Relaxed structures from a DFT study of NH2 adsorbed on β-Si3N4(0001) with 6.0 OH and 6.0 NH per nm²

They can include metastable forms and reference structures, such as a clean host or a free molecule. Learned potentials proposed many of the starting structures, and made any amorphous part.

A slab (H38N61O9Si45, net moment 1 μB), relaxed in r2SCAN+rVV10 with the first 60 atoms held:
153
Lattice="13.1581 0 0 -6.5791 11.3953 0 0 0 25" pbc="T T F"
H 10.907 0.976 5
H 6.859 1.361 5
H 1.971 1.461 5
H 4.328 4.775 5
H 0.28 5.159 5
H 8.55 5.26 5
H -2.251 8.573 5
H 6.859 8.957 5
H 1.971 9.058 5
H 4.546 1.866 5.36
H -0.657 2.727 5.36
H 9.268 3.005 5.359
H -2.033 5.664 5.36
H 5.922 6.525 5.36
H 2.689 6.803 5.359
H 4.546 9.463 5.36
H -0.657 10.323 5.36
H -3.89 10.602 5.359
N 8.772 0 6.197
Si 10.487 0.212 6.197
Si 7.731 1.379 6.197
Si 1.52 2.207 6.197
N -0.203 2.392 6.197
N 4.609 2.426 6.197
N 8.752 2.779 6.197
N 2.193 3.798 6.197
Si 3.908 4.011 6.197
Si 1.152 5.177 6.197
Si 8.099 6.006 6.197
N -1.97 6.225 6.197
N 6.376 6.191 6.197
N 2.173 6.577 6.197
N -4.386 7.597 6.197
Si -2.672 7.809 6.197
Si 7.731 8.975 6.197
Si 1.52 9.804 6.197
N -0.203 9.989 6.197
N 4.609 10.023 6.197
N -4.406 10.375 6.197
N 4.386 0 7.649
N 10.985 1.02 7.649
N 1.97 1.372 7.649
N 6.782 1.406 7.649
Si 5.059 1.591 7.649
Si -1.152 2.42 7.649
Si 9.251 3.586 7.649
N -2.193 3.799 7.649
N 4.406 4.818 7.649
N 0.203 5.205 7.649
N 8.549 5.171 7.649
Si -1.52 5.389 7.649
Si 5.427 6.218 7.649
Si 2.672 7.384 7.649
N 4.386 7.597 7.649
N -2.173 8.617 7.649
N 1.97 8.969 7.649
N 6.782 9.003 7.649
Si 5.059 9.188 7.649
Si -1.152 10.017 7.649
Si -3.908 11.183 7.649
N 8.772 0.005 9.122
Si 10.493 0.2 9.096
Si 7.738 1.393 9.097
Si 1.506 2.208 9.098
N -0.221 2.393 9.099
N 4.613 2.409 9.099
N 8.763 2.793 9.1
N 2.196 3.795 9.116
Si 3.914 3.999 9.102
Si 1.16 5.183 9.097
Si 8.08 6.009 9.098
N -1.965 6.207 9.1
N 6.355 6.196 9.102
N 2.181 6.589 9.101
N -4.386 7.597 9.12
Si -2.665 7.795 9.098
Si 7.74 8.988 9.098
Si 1.509 9.809 9.1
N -0.218 9.993 9.101
N 4.615 10.01 9.097
N -4.391 10.387 9.099
N 10.996 0.999 10.547
N 1.94 1.371 10.549
N 6.795 1.433 10.549
N 0.215 5.183 10.54
N 8.519 5.178 10.55
N -2.163 8.592 10.549
N 6.8 9.028 10.549
Si 5.071 1.591 10.565
Si -1.162 2.411 10.562
Si 9.242 3.611 10.561
N 4.414 4.794 10.554
Si -1.496 5.383 10.561
Si 5.406 6.206 10.568
Si 2.657 7.399 10.569
N 1.963 8.987 10.552
Si 5.078 9.182 10.557
Si -1.162 10 10.564
Si -3.912 11.199 10.563
N 10.961 3.798 10.663
N 4.382 7.602 10.655
N -2.19 11.394 10.665
N 2.122 6.538 11.932
Si 10.471 0.223 12.004
Si 7.729 1.369 12.007
Si 1.535 2.213 12.017
N -0.175 2.41 11.978
N 4.563 2.447 11.97
N 8.755 2.742 11.97
Si 3.884 4.035 12.031
Si 1.15 5.156 12.013
Si 8.112 6.02 12.017
N -2.009 6.243 11.962
N 6.41 6.222 11.968
Si -2.686 7.816 12.015
Si 7.731 8.956 12.016
Si 1.545 9.802 12.017
N -0.159 10.014 11.97
N 4.569 10.043 11.965
N -4.396 10.328 11.969
N 8.77 0.012 12.146
N 2.187 3.791 12.141
N -4.385 7.599 12.148
H 4.088 1.827 12.626
H 9.53 2.649 12.624
H -0.462 3.148 12.622
H -2.451 5.621 12.638
H 6.091 6.916 12.644
H 4.088 9.411 12.606
H -3.624 10.231 12.628
H -0.472 10.727 12.628
H 2.489 6.888 12.81
H 1.873 0.426 13.233
H 11.847 1.421 13.211
H 6.01 1.956 13.229
H 8.441 4.236 13.232
H -1.298 8.972 13.241
H 6.011 9.557 13.22
O 10.938 1.083 13.32
O 6.756 1.337 13.325
O 2.056 1.376 13.318
O 0.174 5.1 13.323
H 5.276 5.168 13.279
O 8.632 5.184 13.32
H -0.516 5.778 13.291
O -2.222 8.684 13.318
O 6.747 8.93 13.318
O 2.096 8.964 13.305
O 4.365 4.847 13.353
H 2.172 9.561 14.101
H 9.668 0.2 15.13
N 2.258 11.002 15.065
H 8.04 0.244 15.151

A slab (H38N61O9Si45, net moment 1 μB), relaxed in r2SCAN+rVV10 with the first 60 atoms held:
153
Lattice="13.1581 0 0 -6.5791 11.3953 0 0 0 25" pbc="T T F"
H 10.907 0.976 5
H 6.859 1.361 5
H 1.971 1.461 5
H 4.328 4.775 5
H 0.28 5.159 5
H 8.55 5.26 5
H -2.251 8.573 5
H 6.859 8.957 5
H 1.971 9.058 5
H 4.546 1.866 5.36
H -0.657 2.727 5.36
H 9.268 3.005 5.359
H -2.033 5.664 5.36
H 5.922 6.525 5.36
H 2.689 6.803 5.359
H 4.546 9.463 5.36
H -0.657 10.323 5.36
H -3.89 10.602 5.359
N 8.772 0 6.197
Si 10.487 0.212 6.197
Si 7.731 1.379 6.197
Si 1.52 2.207 6.197
N -0.203 2.392 6.197
N 4.609 2.426 6.197
N 8.752 2.779 6.197
N 2.193 3.798 6.197
Si 3.908 4.011 6.197
Si 1.152 5.177 6.197
Si 8.099 6.006 6.197
N -1.97 6.225 6.197
N 6.376 6.191 6.197
N 2.173 6.577 6.197
N -4.386 7.597 6.197
Si -2.672 7.809 6.197
Si 7.731 8.975 6.197
Si 1.52 9.804 6.197
N -0.203 9.989 6.197
N 4.609 10.023 6.197
N -4.406 10.375 6.197
N 4.386 0 7.649
N 10.985 1.02 7.649
N 1.97 1.372 7.649
N 6.782 1.406 7.649
Si 5.059 1.591 7.649
Si -1.152 2.42 7.649
Si 9.251 3.586 7.649
N -2.193 3.799 7.649
N 4.406 4.818 7.649
N 0.203 5.205 7.649
N 8.549 5.171 7.649
Si -1.52 5.389 7.649
Si 5.427 6.218 7.649
Si 2.672 7.384 7.649
N 4.386 7.597 7.649
N -2.173 8.617 7.649
N 1.97 8.969 7.649
N 6.782 9.003 7.649
Si 5.059 9.188 7.649
Si -1.152 10.017 7.649
Si -3.908 11.183 7.649
N 8.763 0.001 9.109
Si 10.487 0.204 9.105
Si 7.735 1.399 9.101
Si 1.508 2.207 9.101
N -0.217 2.399 9.096
N 4.617 2.409 9.099
N 8.754 2.799 9.097
N 2.195 3.8 9.119
Si 3.917 3.996 9.102
Si 1.159 5.191 9.106
Si 8.079 6.002 9.104
N -1.959 6.209 9.099
N 6.356 6.19 9.098
N 2.183 6.591 9.098
N -4.384 7.593 9.115
Si -2.66 7.793 9.1
Si 7.74 8.988 9.106
Si 1.503 9.802 9.103
N -0.22 9.987 9.098
N 4.604 10.01 9.091
N -4.388 10.385 9.096
N 10.948 1.018 10.539
N 1.976 1.384 10.543
N -2.165 8.593 10.547
N 6.803 9.02 10.542
Si 5.091 9.191 10.549
N 6.799 1.438 10.551
Si 5.078 1.586 10.565
Si -1.178 2.399 10.553
Si 9.24 3.607 10.566
N 10.956 3.803 10.63
N 4.42 4.789 10.555
N 0.22 5.217 10.558
N 8.507 5.173 10.556
Si -1.499 5.381 10.567
Si 5.415 6.205 10.569
Si 2.668 7.403 10.565
N 4.389 7.601 10.635
N 1.952 8.974 10.55
Si -1.157 9.996 10.566
Si -3.908 11.197 10.56
N -2.185 11.39 10.658
N -0.172 2.388 11.922
N 4.569 10.069 11.918
Si 7.74 1.358 12.017
Si 1.51 2.21 12.014
N 4.56 2.439 11.97
N 8.773 2.733 11.977
Si 3.882 4.018 12.023
Si 1.141 5.146 12.039
Si 8.106 6.032 12.023
N -2.021 6.243 11.964
N 6.399 6.24 11.98
N 2.188 6.513 11.952
Si -2.705 7.818 12.011
Si 1.562 9.815 12.028
N -0.153 10.012 11.962
N -4.394 10.338 11.979
N 8.775 0.004 12.123
Si 10.491 0.265 12.071
N 8.759 7.614 12.124
Si 7.669 8.98 12.077
N 2.186 3.783 12.158
H 4.107 1.815 12.636
H 9.556 2.615 12.627
H -2.451 5.62 12.646
H 2.931 6.468 12.648
H 6.12 6.994 12.618
H -3.594 10.179 12.594
H -0.463 10.714 12.633
H -0.74 2.229 12.762
H 4.84 9.572 12.768
H 1.941 0.353 13.015
H 6.031 1.97 13.243
H 8.471 4.242 13.234
H 5.252 5.233 13.225
H -1.314 8.989 13.232
O 11.02 1.078 13.319
O 1.965 1.301 13.301
O 6.753 1.325 13.317
O 4.35 4.88 13.324
O 8.631 5.196 13.321
H -0.528 5.809 13.292
H 1.834 8.042 13.288
O -2.235 8.691 13.31
O 2.025 8.989 13.35
O 6.665 8.984 13.299
O 0.209 5.187 13.367
H 12.036 0.343 14.179
H 6.472 10.286 14.174
H 0.509 0.41 14.675
N 6.262 11.208 14.694
H 6.004 11.014 15.655

A slab (H38N61O9Si45, net moment 1 μB), relaxed in r2SCAN+rVV10 with the first 60 atoms held:
153
Lattice="13.1581 0 0 -6.5791 11.3953 0 0 0 25" pbc="T T F"
H 10.907 0.976 5
H 6.859 1.361 5
H 1.971 1.461 5
H 4.328 4.775 5
H 0.28 5.159 5
H 8.55 5.26 5
H -2.251 8.573 5
H 6.859 8.957 5
H 1.971 9.058 5
H 4.546 1.866 5.36
H -0.657 2.727 5.36
H 9.268 3.005 5.359
H -2.033 5.664 5.36
H 5.922 6.525 5.36
H 2.689 6.803 5.359
H 4.546 9.463 5.36
H -0.657 10.323 5.36
H -3.89 10.602 5.359
N 8.772 0 6.197
Si 10.487 0.212 6.197
Si 7.731 1.379 6.197
Si 1.52 2.207 6.197
N -0.203 2.392 6.197
N 4.609 2.426 6.197
N 8.752 2.779 6.197
N 2.193 3.798 6.197
Si 3.908 4.011 6.197
Si 1.152 5.177 6.197
Si 8.099 6.006 6.197
N -1.97 6.225 6.197
N 6.376 6.191 6.197
N 2.173 6.577 6.197
N -4.386 7.597 6.197
Si -2.672 7.809 6.197
Si 7.731 8.975 6.197
Si 1.52 9.804 6.197
N -0.203 9.989 6.197
N 4.609 10.023 6.197
N -4.406 10.375 6.197
N 4.386 0 7.649
N 10.985 1.02 7.649
N 1.97 1.372 7.649
N 6.782 1.406 7.649
Si 5.059 1.591 7.649
Si -1.152 2.42 7.649
Si 9.251 3.586 7.649
N -2.193 3.799 7.649
N 4.406 4.818 7.649
N 0.203 5.205 7.649
N 8.549 5.171 7.649
Si -1.52 5.389 7.649
Si 5.427 6.218 7.649
Si 2.672 7.384 7.649
N 4.386 7.597 7.649
N -2.173 8.617 7.649
N 1.97 8.969 7.649
N 6.782 9.003 7.649
Si 5.059 9.188 7.649
Si -1.152 10.017 7.649
Si -3.908 11.183 7.649
N 8.774 -0.001 9.112
Si 10.492 0.2 9.096
Si 7.739 1.387 9.102
Si 1.504 2.208 9.1
N -0.221 2.401 9.1
N 4.616 2.412 9.098
N 8.763 2.791 9.104
N 2.191 3.798 9.123
Si 3.912 3.997 9.095
Si 1.159 5.189 9.099
Si 8.085 6.007 9.099
N -1.969 6.205 9.101
N 6.359 6.199 9.098
N 2.185 6.589 9.099
N -4.386 7.597 9.122
Si -2.666 7.796 9.098
Si 7.741 8.989 9.098
Si 1.505 9.807 9.096
N -0.221 9.992 9.099
N 4.615 10.008 9.099
N -4.392 10.39 9.102
N 10.998 0.997 10.545
N 4.403 4.811 10.538
N -2.164 8.591 10.549
N 1.944 8.972 10.544
N 1.942 1.377 10.553
N 6.802 1.415 10.554
Si 5.084 1.592 10.563
Si -1.163 2.406 10.566
Si 9.233 3.599 10.574
N 0.215 5.226 10.55
N 8.515 5.173 10.554
Si -1.508 5.383 10.565
Si 5.41 6.212 10.556
Si 2.663 7.405 10.56
N 6.8 9.028 10.55
Si 5.079 9.19 10.563
Si -1.163 10.003 10.564
Si -3.908 11.206 10.565
N 4.39 0.002 10.662
N 10.957 3.795 10.673
N 4.384 7.603 10.661
N 4.569 2.475 11.929
Si 10.467 0.224 12.008
Si 7.709 1.353 12.039
Si 1.549 2.22 12.022
N -0.16 2.421 11.969
N 8.732 2.738 11.992
Si 3.886 4.028 11.999
Si 1.145 5.164 12.018
Si 8.11 6.019 12.018
N -2.019 6.242 11.97
N 6.403 6.227 11.971
N 2.173 6.537 11.967
Si -2.691 7.82 12.015
Si 7.732 8.963 12.017
Si 1.54 9.817 12.008
N -0.166 10.004 11.97
N 4.574 10.045 11.972
N -4.397 10.335 11.973
N 8.776 -0.001 12.11
N 8.768 7.6 12.147
N 2.19 3.809 12.157
H 9.511 2.631 12.642
H -0.469 3.131 12.633
H -2.486 5.622 12.632
H 2.943 6.446 12.629
H 6.112 6.966 12.612
H 4.097 9.426 12.628
H -3.625 10.24 12.632
H -0.459 10.729 12.629
H 4.342 1.878 12.717
H 5.268 5.254 13.149
H 11.837 1.406 13.239
H 8.447 4.233 13.223
H -0.565 5.766 13.242
H 1.872 8.043 13.245
H -1.315 9.009 13.225
H 6.015 9.558 13.231
H 1.873 0.443 13.251
O 10.918 1.098 13.312
O 6.772 1.177 13.341
O 2.051 1.394 13.339
O 4.364 4.913 13.297
O 0.166 5.132 13.323
O 8.623 5.184 13.322
O -2.228 8.689 13.318
O 6.747 8.924 13.318
O 2.072 8.991 13.314
H 6.222 1.822 13.846
N 5.062 2.56 14.964
H 4.786 3.546 14.986
H 4.395 2.067 15.563

A slab (H38N61O9Si45, net moment 1 μB), relaxed in r2SCAN+rVV10 with the first 60 atoms held:
153
Lattice="13.1581 0 0 -6.5791 11.3953 0 0 0 25" pbc="T T F"
H 10.907 0.976 5
H 6.859 1.361 5
H 1.971 1.461 5
H 4.328 4.775 5
H 0.28 5.159 5
H 8.55 5.26 5
H -2.251 8.573 5
H 6.859 8.957 5
H 1.971 9.058 5
H 4.546 1.866 5.36
H -0.657 2.727 5.36
H 9.268 3.005 5.359
H -2.033 5.664 5.36
H 5.922 6.525 5.36
H 2.689 6.803 5.359
H 4.546 9.463 5.36
H -0.657 10.323 5.36
H -3.89 10.602 5.359
N 8.772 0 6.197
Si 10.487 0.212 6.197
Si 7.731 1.379 6.197
Si 1.52 2.207 6.197
N -0.203 2.392 6.197
N 4.609 2.426 6.197
N 8.752 2.779 6.197
N 2.193 3.798 6.197
Si 3.908 4.011 6.197
Si 1.152 5.177 6.197
Si 8.099 6.006 6.197
N -1.97 6.225 6.197
N 6.376 6.191 6.197
N 2.173 6.577 6.197
N -4.386 7.597 6.197
Si -2.672 7.809 6.197
Si 7.731 8.975 6.197
Si 1.52 9.804 6.197
N -0.203 9.989 6.197
N 4.609 10.023 6.197
N -4.406 10.375 6.197
N 4.386 0 7.649
N 10.985 1.02 7.649
N 1.97 1.372 7.649
N 6.782 1.406 7.649
Si 5.059 1.591 7.649
Si -1.152 2.42 7.649
Si 9.251 3.586 7.649
N -2.193 3.799 7.649
N 4.406 4.818 7.649
N 0.203 5.205 7.649
N 8.549 5.171 7.649
Si -1.52 5.389 7.649
Si 5.427 6.218 7.649
Si 2.672 7.384 7.649
N 4.386 7.597 7.649
N -2.173 8.617 7.649
N 1.97 8.969 7.649
N 6.782 9.003 7.649
Si 5.059 9.188 7.649
Si -1.152 10.017 7.649
Si -3.908 11.183 7.649
N 8.777 0.004 9.111
Si 10.501 0.196 9.101
Si 7.737 1.391 9.102
Si 1.499 2.204 9.101
N -0.225 2.391 9.101
N 4.619 2.416 9.1
N 8.758 2.792 9.097
N 2.188 3.794 9.116
Si 3.908 3.999 9.101
Si 1.154 5.188 9.098
Si 8.087 6.006 9.097
N -1.969 6.208 9.096
N 6.362 6.184 9.098
N 2.186 6.582 9.095
N -4.389 7.602 9.111
Si -2.663 7.798 9.105
Si 7.736 8.998 9.105
Si 1.511 9.805 9.105
N -0.213 10.004 9.091
N 4.625 10.009 9.099
N -4.398 10.395 9.1
N 0.204 5.194 10.539
N 8.563 5.189 10.536
N -2.169 8.598 10.542
N 1.981 8.992 10.544
Si -1.168 10.002 10.546
N 4.383 0.007 10.642
N 11 0.986 10.554
N 1.937 1.379 10.556
N 6.795 1.411 10.552
Si 5.077 1.593 10.569
Si -1.169 2.402 10.567
Si 9.239 3.601 10.563
N 4.378 4.813 10.553
Si -1.516 5.383 10.56
Si 5.415 6.2 10.563
Si 2.674 7.407 10.554
N 4.396 7.596 10.62
N 6.805 9.032 10.559
Si 5.084 9.179 10.567
Si -3.915 11.2 10.572
N 10.959 3.792 10.661
N 6.44 6.173 11.92
N 2.163 6.556 11.941
N -0.149 10.011 11.916
Si 10.46 0.208 12.021
Si 7.721 1.334 12.031
Si 1.534 2.228 12.021
N -0.172 2.424 11.973
N 4.561 2.473 11.957
N 8.744 2.721 11.954
Si 3.874 4.045 12.026
Si 1.149 5.197 12.006
Si 8.131 6.029 12.005
N -2.004 6.239 11.98
Si 7.74 8.945 12.035
N 4.553 10.022 11.973
N -4.382 10.326 11.976
N -4.362 7.599 12.122
Si -2.642 7.866 12.077
Si 1.554 9.771 12.077
N 2.191 11.384 12.135
N 2.17 3.821 12.153
H 9.495 2.663 12.64
H -0.489 3.127 12.639
H -2.544 5.626 12.595
H 4.087 9.397 12.636
H -3.595 10.201 12.622
H 4.17 1.851 12.664
H 2.13 7.249 12.715
H 5.954 6.302 12.8
H -0.728 9.961 12.757
H -0.663 5.759 13.021
H 1.91 0.441 13.228
H 11.853 1.377 13.239
O 10.934 1.074 13.322
O 2.056 1.399 13.324
H 6.094 2.041 13.318
H 8.402 4.257 13.265
O 8.646 5.194 13.313
O 0.148 5.263 13.303
O -2.137 8.733 13.299
O 1.96 8.878 13.319
O 6.782 8.951 13.349
H 6.031 9.557 13.258
O 6.778 1.358 13.357
O 4.426 4.827 13.357
H 3.745 5.276 13.864
H -0.984 8.291 14.171
H 0.79 8.419 14.21
N -0.079 8.024 14.731
H 0.011 7.011 14.767
H -0.129 8.393 15.673

A slab (H38N61O9Si45, net moment 1 μB), relaxed in r2SCAN+rVV10 with the first 60 atoms held:
153
Lattice="13.1581 0 0 -6.5791 11.3953 0 0 0 25" pbc="T T F"
H 10.907 0.976 5
H 6.859 1.361 5
H 1.971 1.461 5
H 4.328 4.775 5
H 0.28 5.159 5
H 8.55 5.26 5
H -2.251 8.573 5
H 6.859 8.957 5
H 1.971 9.058 5
H 4.546 1.866 5.36
H -0.657 2.727 5.36
H 9.268 3.005 5.359
H -2.033 5.664 5.36
H 5.922 6.525 5.36
H 2.689 6.803 5.359
H 4.546 9.463 5.36
H -0.657 10.323 5.36
H -3.89 10.602 5.359
N 8.772 0 6.197
Si 10.487 0.212 6.197
Si 7.731 1.379 6.197
Si 1.52 2.207 6.197
N -0.203 2.392 6.197
N 4.609 2.426 6.197
N 8.752 2.779 6.197
N 2.193 3.798 6.197
Si 3.908 4.011 6.197
Si 1.152 5.177 6.197
Si 8.099 6.006 6.197
N -1.97 6.225 6.197
N 6.376 6.191 6.197
N 2.173 6.577 6.197
N -4.386 7.597 6.197
Si -2.672 7.809 6.197
Si 7.731 8.975 6.197
Si 1.52 9.804 6.197
N -0.203 9.989 6.197
N 4.609 10.023 6.197
N -4.406 10.375 6.197
N 4.386 0 7.649
N 10.985 1.02 7.649
N 1.97 1.372 7.649
N 6.782 1.406 7.649
Si 5.059 1.591 7.649
Si -1.152 2.42 7.649
Si 9.251 3.586 7.649
N -2.193 3.799 7.649
N 4.406 4.818 7.649
N 0.203 5.205 7.649
N 8.549 5.171 7.649
Si -1.52 5.389 7.649
Si 5.427 6.218 7.649
Si 2.672 7.384 7.649
N 4.386 7.597 7.649
N -2.173 8.617 7.649
N 1.97 8.969 7.649
N 6.782 9.003 7.649
Si 5.059 9.188 7.649
Si -1.152 10.017 7.649
Si -3.908 11.183 7.649
N 8.772 -0.001 9.121
Si 10.492 0.197 9.098
Si 7.739 1.391 9.099
Si 1.505 2.209 9.099
N -0.22 2.396 9.097
N 4.615 2.409 9.1
N 8.764 2.791 9.097
N 2.194 3.799 9.12
Si 3.915 3.996 9.1
Si 1.163 5.19 9.098
Si 8.082 6.009 9.098
N -1.966 6.208 9.097
N 6.356 6.195 9.102
N 2.188 6.591 9.102
N -4.387 7.598 9.12
Si -2.666 7.796 9.099
Si 7.74 8.989 9.099
Si 1.504 9.805 9.099
N -0.221 9.991 9.1
N 4.615 10.004 9.102
N -4.395 10.389 9.1
N 10.996 0.991 10.549
N 0.222 5.23 10.548
N 8.518 5.175 10.549
N 4.386 -0.001 10.639
N 1.938 1.377 10.554
N 6.802 1.432 10.554
Si 5.079 1.584 10.563
Si -1.168 2.405 10.557
Si 9.246 3.608 10.556
N -2.193 3.799 10.646
N 4.418 4.785 10.556
Si -1.499 5.382 10.556
Si 5.412 6.2 10.566
Si 2.664 7.407 10.566
N -2.162 8.586 10.555
N 1.937 8.976 10.555
N 6.805 9.03 10.556
Si 5.083 9.184 10.566
Si -1.168 10.002 10.561
Si -3.912 11.204 10.562
N 4.386 7.597 10.664
Si 10.471 0.221 12.018
Si 7.741 1.37 12.018
Si 1.523 2.22 12.02
N -0.177 2.433 11.961
N 4.561 2.427 11.975
N 8.776 2.736 11.961
Si 3.889 4.006 12.022
Si 1.152 5.159 12.017
Si 8.114 6.015 12.017
N -2.018 6.226 11.961
N 6.41 6.219 11.972
N 2.18 6.534 11.972
Si -2.684 7.805 12.019
Si 7.745 8.963 12.021
Si 1.526 9.822 12.021
N -0.177 10.027 11.971
N 4.567 10.039 11.972
N -4.382 10.333 11.971
N 2.19 3.798 12.147
N -4.384 7.595 12.149
N 8.772 0.004 12.151
H 4.128 1.784 12.643
H 9.546 2.646 12.623
H -0.485 3.144 12.624
H -2.48 5.604 12.624
H 2.951 6.438 12.632
H 6.107 6.934 12.633
H 4.101 9.418 12.633
H -3.607 10.287 12.636
H -0.525 10.719 12.637
H 1.88 0.436 13.228
H 11.849 1.403 13.241
H 6.016 1.973 13.205
H 8.449 4.231 13.241
H 5.267 5.189 13.244
H -0.56 5.762 13.241
H 1.861 8.037 13.244
H -1.309 8.99 13.237
H 6.033 9.567 13.244
O 10.934 1.089 13.32
O 1.997 1.393 13.339
O 6.779 1.383 13.334
O 4.352 4.875 13.324
O 0.169 5.125 13.319
O 8.635 5.181 13.319
O -2.203 8.625 13.342
O 6.763 8.932 13.325
O 2.044 8.988 13.325
N -2.184 11.33 14.295
H 5.187 0.257 14.862
H -2.818 10.892 14.972
